Relaxed surfaces of Cs2Te (Pnma)

Miller indices refer to the conventional cell with roughly a = 9.4 Å, b = 5.8 Å, c = 11.7 Å. A slab's termination, or an adsorbate's site, needn't be the most stable one. Unless it was free, the lattice is the bulk crystal's, which may come from another functional.

A (210) slab (32 Cs and 16 Te atoms), relaxed in r2SCAN+rVV10:
48
Lattice="11.5265 0 0 0 14.7116 0 0 0 29.2077" pbc="T T F"
Cs 6.025 2.454 7.12
Cs 11.265 9.81 7.12
Cs 9.722 5.021 8.219
Cs 7.568 12.377 8.219
Te 9.213 1.128 8.28
Te 8.077 8.484 8.28
Te 4.209 3.102 10.164
Te 1.554 10.458 10.164
Cs 0.589 2.27 10.515
Cs 5.175 9.626 10.515
Cs 2.242 6.559 10.627
Cs 3.522 13.915 10.627
Cs 6.705 5.866 10.902
Cs 10.585 13.222 10.902
Cs 7.535 1.775 11.67
Cs 9.754 9.131 11.67
Te 10.316 5.265 11.901
Te 6.974 12.621 11.901
Te 1.229 0.014 13.592
Te 4.535 7.37 13.592
Cs 3.611 3.578 13.98
Cs 2.152 10.933 13.98
Cs 0.911 6.908 14.52
Cs 4.852 14.263 14.52
Cs 10.616 2.818 14.688
Cs 6.674 10.174 14.688
Cs 7.915 6.148 15.227
Cs 9.374 13.504 15.227
Te 6.992 2.356 15.616
Te 10.298 9.712 15.616
Te 1.211 4.46 17.307
Te 4.552 11.816 17.307
Cs 1.772 0.595 17.537
Cs 3.991 7.951 17.537
Cs 4.821 3.86 18.306
Cs 0.942 11.215 18.306
Cs 9.285 3.167 18.581
Cs 8.005 10.523 18.581
Cs 6.352 0.1 18.692
Cs 10.938 7.456 18.692
Te 7.317 6.624 19.044
Te 9.973 13.979 19.044
Te 3.449 1.242 20.928
Te 2.314 8.597 20.928
Cs 1.805 4.705 20.988
Cs 3.959 12.061 20.988
Cs 5.502 7.272 22.087
Cs 0.261 14.628 22.087
